Relaxed surfaces of Sr2CaWO6 (P21/c)

Miller indices refer to the conventional cell with roughly a = 5.8 Å, b = 5.9 Å, c = 10.0 Å, beta = 125.0°. A slab's termination, or an adsorbate's site, needn't be the most stable one. Unless it was free, the lattice is the bulk crystal's, which may come from another functional.

A (10-1) slab (4 Ca, 24 O, 8 Sr and 4 W atoms), relaxed in r2SCAN:
40
Lattice="5.8751 0 0 0 8.1912 0 0 0 26.7097" pbc="T T F"
O 0.697 4.012 8.001
O 1.238 0.001 8.28
O 3.237 6.441 8.48
Ca 2.671 4.113 8.755
Sr 5.769 6.042 8.813
O 3.163 1.745 8.92
Sr 5.721 2.039 8.886
W 2.821 8.104 9.195
O 4.607 8.036 9.993
O 4.646 4.322 10.422
O 1.554 4.541 10.768
O 2.054 7.907 10.828
O 0.277 2.245 11.375
W 0.035 4.097 11.824
Ca 0.004 0.024 11.864
Sr 2.782 2.056 12.033
Sr 3.186 5.983 11.98
O 5.727 5.965 12.317
O 4.403 3.682 13.024
O 4.153 0.345 13.337
O 1.216 3.792 13.373
O 1.465 0.455 13.685
O 2.789 6.363 14.393
Sr 5.72 2.081 14.677
Sr 0.249 6.345 14.729
Ca 2.941 4.113 14.845
W 2.973 0.04 14.886
O 3.214 1.892 15.335
O 4.992 4.421 15.882
O 4.492 7.787 15.942
O 1.708 8.006 16.288
O 1.67 4.292 16.717
W 5.759 4.224 17.514
Sr 2.784 2.098 17.823
O 0.226 2.391 17.79
Sr 2.832 6.286 17.896
Ca 5.608 0.024 17.954
O 0.3 5.887 18.229
O 4.175 4.136 18.43
O 3.635 0.125 18.709
